Relaxed point defects in Sr4HfO6 (R-3c)

Each is one defect in a periodic cell, named by the atoms that it adds and removes. Nearby atoms may have rearranged, and its site needn't be the most stable one. Unless it was free, the lattice is the bulk crystal's, which may come from another functional.

One interstitial Se atom (Hf6O36SeSr24, charge -2), loosely relaxed in r2SCAN:
67
Lattice="4.9622 -8.5948 0 -4.9622 -8.5948 0 0 0 -12.1205" pbc="T T T"
Hf -4.901 -8.657 -12.064
O 1.628 -11.84 -11.719
O -1.008 -12.845 -11.354
O -0.634 -9.895 -11.387
Sr 1.808 -8.878 -11.272
Sr 1.459 -14.451 -11.171
Sr -3.095 -11.333 -11.193
Sr 0.305 -5.971 -11.198
O -0.551 -1.77 -11.073
O 3.864 -7.402 -10.869
O -3.373 -8.447 -10.723
Hf 0.11 -11.492 -10.213
Sr -1.696 -3.554 -9.974
O -1.449 -6.058 -9.538
O 1.107 -4.437 -9.544
O 1.614 -10.348 -9.415
O 1.176 -7.292 -9.232
Sr -1.554 -14.199 -9.118
O 0.823 -13.079 -9.092
Sr -1.579 -8.584 -9.06
Sr 4.52 -8.994 -8.976
O -1.252 -11.061 -8.769
Hf 0.183 -5.845 -8.248
O -0.643 -15.63 -7.29
Sr 1.114 -11.158 -7.273
O -3.465 -9.016 -7.313
Se -0.874 -3.612 -7.326
Sr -3.006 -11.496 -7.14
O 3.415 -9.612 -6.872
O -0.713 -7.171 -6.92
Sr -3.249 -5.849 -6.913
O 1.725 -5.509 -6.89
Sr 1.766 -8.033 -6.705
Hf 4.894 -8.576 -5.986
O 0.312 -12.693 -5.68
O 0.567 -9.769 -5.284
Sr -0.065 -5.558 -5.078
O -2.189 -4.885 -5.057
Sr -1.442 -14.247 -5.035
O -1.978 -11.413 -5.037
Sr -1.819 -8.708 -5.011
O -3.969 -7.208 -4.831
Sr 3.276 -11.161 -4.717
O 0.547 -1.439 -4.66
O 3.262 -8.118 -4.62
Hf -0.146 -11.405 -4.233
O 1.683 -5.918 -3.265
O -1.004 -7.028 -3.2
Sr 1.812 -14.037 -3.106
Sr 0.049 -17.031 -2.969
Sr -3.197 -11.563 -2.964
Sr 1.376 -8.579 -3.04
O -0.483 -4.002 -3.019
O -0.677 -13.023 -2.912
O 1.599 -11.257 -2.914
O -1.032 -9.995 -2.827
Hf 0.069 -5.692 -2.043
Sr -0.102 -11.483 -1.153
O -3.771 -9.868 -1.202
O 3.344 -8.892 -1.243
O 0.688 -15.611 -1.097
Sr -1.705 -8.351 -1.053
Sr 3.25 -5.957 -1.09
Sr -1.467 -2.847 -1.132
O 0.765 -7.384 -0.914
O 1.239 -4.466 -0.763
O -1.523 -5.539 -0.673

One interstitial Se atom (Hf6O36SeSr24), loosely relaxed in r2SCAN:
67
Lattice="4.9622 -8.5948 0 -4.9622 -8.5948 0 0 0 -12.1205" pbc="T T T"
Sr -2.73 -11.132 -11.666
O -0.922 -12.801 -11.386
O -0.581 -9.869 -11.362
O 1.707 -11.66 -11.238
Sr 1.477 -14.249 -11.064
Sr 1.754 -8.771 -11.086
Sr 0.053 -5.673 -11.072
O 4.012 -9.882 -10.995
O -3.272 -8.364 -10.931
O 3.99 -7.124 -10.893
Hf -0.002 -11.448 -10.087
Se 0.004 -2.858 -10.084
O 0.977 -7.176 -9.27
O -1.681 -5.936 -9.236
O 0.964 -4.417 -9.168
Sr -1.753 -14.118 -9.074
Sr -1.459 -8.642 -9.104
Sr 4.92 -8.624 -9.091
O -1.698 -11.229 -8.925
O 0.587 -13.024 -8.808
O 0.928 -10.1 -8.783
Sr 2.743 -11.766 -8.519
Hf -0.012 -5.856 -8.016
O -0.615 -15.622 -7.273
O -3.321 -8.886 -7.275
O 3.79 -9.911 -7.168
Sr 1.338 -2.888 -7.132
Sr -0.185 -11.432 -7.033
Sr 1.728 -8.394 -6.991
Sr -3.24 -6.005 -7.003
O -0.741 -7.347 -6.798
O 1.675 -5.68 -6.759
O -0.954 -4.397 -6.795
Hf 4.932 -8.608 -6.05
O 1.057 -12.739 -5.309
O -1.729 -11.703 -5.2
O 0.566 -9.852 -5.233
Sr -1.431 -14.342 -5.025
Sr -1.808 -8.813 -5.013
Sr -0.017 -5.764 -5.007
Sr 3.212 -11.233 -4.944
O 3.274 -8.339 -4.794
O -3.91 -7.23 -4.85
O 0.636 -1.561 -4.812
Hf 0.002 -11.448 -4.022
O 1.692 -5.964 -3.257
O -1.047 -7.071 -3.199
O -0.629 -4.142 -3.238
Sr 1.752 -3.066 -3.099
Sr 0.019 -17.128 -3.037
Sr 1.438 -8.55 -3.021
Sr -3.144 -5.486 -3.037
O -0.56 -13.044 -2.81
O 1.732 -11.19 -2.842
O -1.051 -10.156 -2.733
Hf 0.034 -5.691 -2.001
O -4.005 -9.901 -1.251
O 3.292 -8.631 -1.277
O 0.74 -15.54 -1.247
Sr 3.238 -5.906 -1.058
Sr 0.192 -11.467 -1.009
Sr -1.719 -8.286 -1.044
O 1.176 -4.389 -0.881
Sr -1.326 -2.824 -0.917
O 0.621 -7.27 -0.776
O -1.633 -5.416 -0.77
Hf 0.021 -17.032 -0.029

One interstitial Se atom (Hf6O36SeSr24, charge +2), loosely relaxed in r2SCAN:
67
Lattice="4.9622 -8.5948 0 -4.9622 -8.5948 0 0 0 -12.1205" pbc="T T T"
O -0.601 -9.855 -11.354
O -1.065 -12.73 -11.299
O 1.706 -11.679 -11.284
Sr -3.149 -11.138 -11.285
Sr 1.445 -14.29 -11.162
Sr 1.77 -8.728 -11.167
Sr 0.046 -5.588 -11.15
O -0.675 -1.53 -10.969
O -3.291 -8.271 -10.922
O 3.878 -7.196 -10.935
Hf 0.093 -11.429 -10.143
O 1.007 -7.046 -9.37
O -1.656 -5.789 -9.366
Sr -1.342 -8.436 -9.279
O 0.826 -4.137 -9.273
Sr 4.885 -8.51 -9.162
Sr 3.157 -5.516 -9.129
Sr -1.712 -3.043 -9.078
O -1.778 -11.017 -8.952
O 0.489 -12.975 -8.83
O 1.025 -10.114 -8.847
Se -3.43 -10.777 -8.292
Hf -0.006 -5.754 -8.077
O -3.172 -9.032 -7.432
O -0.628 -15.672 -7.302
O 4.054 -10.047 -7.251
Sr 1.733 -8.395 -7.09
Sr -3.255 -5.829 -7.092
Sr -0.191 -11.382 -7.047
O -0.705 -7.396 -7.027
O 1.629 -5.694 -6.767
O -1.072 -4.508 -6.789
Hf 4.935 -8.617 -6.063
Sr 0.988 -3.45 -5.854
O 0.988 -12.746 -5.316
O 0.585 -9.859 -5.241
O -1.724 -11.732 -5.145
Sr -0.179 -6.126 -5.051
Sr -1.429 -14.374 -5.031
Sr 3.015 -11.23 -5.03
Sr -1.857 -8.918 -5.006
O -3.872 -7.223 -4.976
O 3.3 -8.438 -4.89
O 0.765 -1.408 -4.689
Hf -0.019 -11.479 -4.01
O -0.517 -4.173 -3.473
O 1.656 -6.065 -3.314
O -1.133 -7.106 -3.141
Sr 0.002 -17.051 -3.032
Sr 1.774 -14.091 -3.018
Sr 1.405 -8.61 -2.981
O -0.644 -13.05 -2.797
Sr -3.13 -11.568 -2.839
O 1.714 -11.275 -2.83
O -1 -10.119 -2.759
Hf 0.01 -5.687 -2.076
O 3.27 -8.77 -1.263
O 0.635 -15.524 -1.218
O -3.911 -9.847 -1.246
Sr 0.049 -11.478 -1.01
Sr -1.747 -8.331 -1.016
Sr 3.174 -5.915 -1.014
Sr -1.394 -2.798 -1.036
O -1.661 -5.362 -0.852
O 1.053 -4.306 -0.88
O 0.647 -7.209 -0.792
Hf -0.015 -17.12 -0.028

One interstitial Se atom (Hf6O36SeSr24, charge +4), loosely relaxed in r2SCAN:
67
Lattice="4.9622 -8.5948 0 -4.9622 -8.5948 0 0 0 -12.1205" pbc="T T T"
Hf 0.017 -17.105 -12.101
Sr 1.353 -14.138 -11.5
Sr -2.935 -11.254 -11.497
O -0.979 -12.82 -11.428
O 1.706 -11.704 -11.258
O -0.668 -9.945 -11.296
Sr -0.115 -5.665 -11.11
Sr 1.759 -8.757 -11.038
O -3.256 -8.455 -10.945
O 4.014 -7.222 -10.85
O -0.72 -1.603 -10.63
Hf -0.071 -11.515 -10.103
O 0.977 -6.916 -9.343
O 0.345 -3.563 -9.342
Se 0.28 -1.796 -9.255
O -1.775 -5.968 -9.244
Sr 0.767 -15.808 -9.094
Sr -1.395 -8.771 -9.092
Sr 3.084 -5.521 -9.065
Sr 2.753 -12.009 -8.98
O 0.561 -13.191 -8.886
O -1.746 -11.392 -8.887
O 0.938 -10.178 -8.806
Hf -0.124 -5.852 -7.976
O -0.764 -1.504 -7.919
O -3.247 -8.704 -7.314
O -0.725 -15.651 -7.226
Sr 1.76 -8.435 -7.078
Sr -0.08 -11.568 -7.033
O 1.628 -5.468 -6.949
O -0.637 -7.323 -6.811
O -1.064 -4.4 -6.806
Sr 1.514 -2.993 -6.81
Sr -3.075 -5.898 -6.647
Hf -4.885 -8.57 -6.111
O 0.559 -9.934 -5.292
O 1.061 -12.831 -5.199
O -1.692 -11.833 -5.176
Sr -1.394 -14.385 -4.984
Sr -1.736 -8.846 -4.968
O 3.262 -8.621 -5.009
Sr 0.1 -5.73 -4.986
Sr 3.186 -11.292 -4.926
O 0.64 -1.621 -4.947
O -4.018 -7.312 -4.809
Hf 0.007 -11.489 -4
O -1.035 -7.073 -3.276
O 1.735 -6.056 -3.212
O -0.563 -4.149 -3.24
Sr -3.162 -11.697 -3.009
Sr 4.861 -8.718 -3.038
Sr 1.386 -8.634 -3.022
Sr -3.192 -5.565 -3.018
O 1.74 -11.207 -2.841
O -1.036 -10.12 -2.792
O -0.576 -13.045 -2.734
Hf 0.018 -5.763 -2.017
O 0.634 -15.682 -1.261
O -4.031 -10 -1.199
O 3.248 -8.885 -1.068
Sr -1.373 -2.866 -1.084
Sr 0.128 -11.365 -1.021
Sr -1.765 -8.373 -1.039
Sr 3.162 -5.934 -1.031
O -1.711 -5.46 -0.864
O 1.049 -4.424 -0.782
O 0.559 -7.301 -0.729

One interstitial Se atom (Hf6O36SeSr24, charge -1, atomic moments summing to 0.8 μB), loosely relaxed in r2SCAN:
67
Lattice="4.9622 -8.5948 0 -4.9622 -8.5948 0 0 0 -12.1205" pbc="T T T"
O -1.01 -12.777 -11.373
O 1.723 -11.668 -11.417
O -0.605 -9.861 -11.362
Sr 1.489 -14.314 -11.173
Sr -3.135 -11.259 -11.166
Sr 1.827 -8.796 -11.194
Sr 0.093 -5.772 -11.174
O -3.225 -8.327 -10.958
O 3.966 -7.235 -10.967
O -0.549 -1.546 -10.966
Hf 0.034 -11.455 -10.155
Sr 3.244 -11.567 -9.428
O 1.199 -7.123 -9.384
O -1.559 -6.057 -9.397
O 0.779 -4.222 -9.43
Sr -1.699 -14.085 -9.148
Sr -1.373 -8.606 -9.14
Sr -4.88 -8.479 -9.14
O 0.653 -13.063 -8.994
O 1.14 -10.136 -8.975
O -1.607 -11.187 -8.91
Hf 0.163 -5.849 -8.217
O 4.022 -9.812 -7.486
O -0.671 -15.602 -7.299
O -3.218 -8.745 -7.296
Sr 0.137 -11.462 -7.116
Sr 1.876 -8.491 -7.13
Sr 1.545 -2.788 -7.14
O -0.43 -7.38 -6.958
Sr -3.281 -6.017 -7.01
O 1.756 -5.424 -6.955
Se -1.21 -4.004 -6.884
Hf -0.009 -0.036 -6.099
O 0.513 -12.926 -5.311
O -1.753 -11.366 -5.313
O 0.769 -9.945 -5.256
O -1.986 -5.2 -5.153
Sr -1.421 -14.363 -5.089
Sr -1.741 -8.735 -5.092
Sr 0.184 -5.848 -5.057
O 3.268 -8.391 -4.87
O -3.98 -7.292 -4.847
O 0.612 -1.543 -4.842
Sr 3.229 -11.129 -4.616
Hf -0.093 -11.449 -4.089
O -0.932 -7.087 -3.191
O 1.761 -6.027 -3.196
Sr -3.156 -5.503 -3.18
Sr 0.022 -17.137 -3.059
O -0.44 -4.026 -3.069
Sr -3.147 -11.6 -3.024
Sr 1.384 -8.583 -3.015
O -0.824 -12.928 -2.808
O 1.648 -11.362 -2.805
O -0.991 -10.02 -2.813
Hf 0.069 -5.7 -2.036
O 0.667 -15.58 -1.268
O -3.844 -9.897 -1.268
O 3.316 -8.883 -1.273
Sr -0.01 -11.447 -1.058
Sr -1.719 -8.337 -1.045
Sr 3.227 -5.905 -1.039
Sr -1.372 -2.882 -1.012
O 0.726 -7.325 -0.798
O -1.608 -5.501 -0.784
O 1.153 -4.403 -0.752
Hf -4.901 -8.565 -0.062

One interstitial Se atom (Hf6O36SeSr24, charge +1, atomic moments summing to 0.8 μB), loosely relaxed in r2SCAN:
67
Lattice="4.9622 -8.5948 0 -4.9622 -8.5948 0 0 0 -12.1205" pbc="T T T"
O -0.933 -12.831 -11.367
O 1.771 -11.624 -11.349
O -0.656 -9.918 -11.346
Sr 1.44 -14.298 -11.174
Sr 1.808 -8.766 -11.183
Sr -3.158 -11.192 -11.143
Sr 0.037 -5.583 -11.144
O -3.267 -8.242 -10.961
O 3.879 -7.247 -10.915
O -0.593 -1.556 -10.906
Hf 0.147 -11.479 -10.158
Sr -1.186 -8.311 -9.473
O 1.031 -7.042 -9.378
O -1.659 -5.861 -9.376
O 0.679 -4.165 -9.25
Sr 4.915 -8.528 -9.112
Sr 3.169 -5.522 -9.111
Sr -1.667 -3.053 -9.058
O -1.665 -11.503 -9.026
O 0.681 -13.015 -8.882
O 0.963 -10.101 -8.866
Se -2.796 -10.237 -8.135
Hf -0.008 -5.737 -8.089
O -0.746 -15.618 -7.277
O -3.323 -8.506 -7.278
O 3.939 -9.963 -7.235
Sr -0.116 -11.479 -7.068
Sr 1.681 -8.408 -7.085
Sr -3.236 -5.908 -7.095
O -0.69 -7.377 -6.986
O 1.613 -5.649 -6.772
O -1.1 -4.484 -6.799
Sr 1.014 -3.305 -6.258
Hf 4.824 -8.55 -6.022
O 1.004 -12.763 -5.283
O 0.538 -9.886 -5.266
O -1.759 -11.794 -5.154
Sr -1.875 -8.875 -5.072
Sr -1.458 -14.358 -4.986
Sr 3.043 -11.262 -5.001
Sr -0.132 -6.005 -5.043
O 3.2 -8.423 -4.815
O -4.043 -7.184 -4.826
O 0.704 -1.442 -4.778
Hf -0.052 -11.475 -4.03
O -0.568 -4.173 -3.385
O 1.644 -6.062 -3.263
O -1.134 -7.103 -3.181
Sr 1.724 -14.113 -3.021
Sr 1.37 -8.613 -2.992
Sr 4.924 -8.553 -3.009
Sr -3.179 -11.64 -2.905
O -0.658 -13.043 -2.784
O 1.685 -11.244 -2.842
O -1.055 -10.123 -2.79
Hf -0.013 -5.717 -2.049
O 0.621 -15.58 -1.243
O -3.923 -9.905 -1.227
O 3.253 -8.814 -1.216
Sr -1.781 -8.373 -1.055
Sr 0.033 -11.46 -1.028
Sr 3.201 -5.931 -1.021
Sr -1.387 -2.826 -1.037
O 1.063 -4.352 -0.855
O 0.597 -7.265 -0.767
O -1.68 -5.391 -0.838
Hf 0.009 -17.153 -0.004

One interstitial Se atom (Hf6O36SeSr24, charge +3, atomic moments summing to 0.8 μB), loosely relaxed in r2SCAN:
67
Lattice="4.9622 -8.5948 0 -4.9622 -8.5948 0 0 0 -12.1205" pbc="T T T"
Hf 4.937 -8.55 -12.055
Sr 1.29 -14.032 -11.595
O -1.013 -12.762 -11.434
O 1.693 -11.619 -11.357
O -0.681 -9.855 -11.261
Sr -3.154 -11.39 -11.182
Sr -0.124 -5.869 -11.128
Sr 1.752 -8.83 -11.024
O 4.086 -7.102 -10.898
O -3.406 -8.711 -10.674
O -0.838 -1.487 -10.519
Hf -0.053 -11.468 -10.106
O 0.565 -4.285 -9.383
O 0.968 -7.152 -9.29
O -1.79 -6.07 -9.271
Sr 0.834 -15.53 -9.101
Sr 2.99 -11.947 -9.099
Sr 3.006 -5.487 -9.127
Se 0.21 -1.13 -9.102
O 0.662 -13.101 -8.994
Sr -1.35 -8.738 -9.023
O -1.696 -11.398 -8.858
O 0.966 -10.201 -8.805
Hf -0.047 -5.796 -8.086
O 4.007 -9.884 -7.718
O -3.352 -8.78 -7.45
O -0.543 -15.458 -7.152
Sr -0.002 -11.659 -7.058
Sr 1.711 -8.443 -7.098
Sr 1.454 -3.004 -7.007
O 1.661 -5.565 -6.911
O -0.701 -7.309 -6.795
O -1.028 -4.364 -6.85
Sr -2.968 -5.924 -6.595
Hf 0.032 -17.129 -6.111
O 0.606 -9.969 -5.312
O 1.111 -12.85 -5.157
O -1.672 -11.827 -5.224
Sr -1.427 -14.366 -5.015
Sr 3.197 -11.27 -4.971
Sr -1.732 -8.881 -5.009
O 3.28 -8.518 -4.965
Sr 0.087 -5.729 -5.042
O 0.639 -1.608 -4.985
O -3.923 -7.361 -4.788
Hf 0.012 -11.497 -4.018
O -1.044 -7.08 -3.303
O 1.718 -6.005 -3.226
O -0.596 -4.146 -3.248
Sr 1.398 -8.608 -3.044
Sr -3.183 -5.581 -3.025
Sr 1.794 -3.142 -3.017
Sr -0.029 -0.149 -3.023
O -1.094 -10.122 -2.853
O 1.709 -11.16 -2.82
O -0.567 -13.052 -2.719
Hf -0.002 -5.775 -2.034
O 0.745 -15.772 -1.209
O -4.044 -10.047 -1.099
O 3.276 -8.846 -1.083
Sr -1.799 -8.426 -1.072
Sr -1.407 -2.887 -1.089
Sr 0.002 -11.293 -1.026
Sr 3.141 -5.924 -1.029
O -1.725 -5.48 -0.873
O 0.558 -7.388 -0.837
O 1.028 -4.492 -0.765
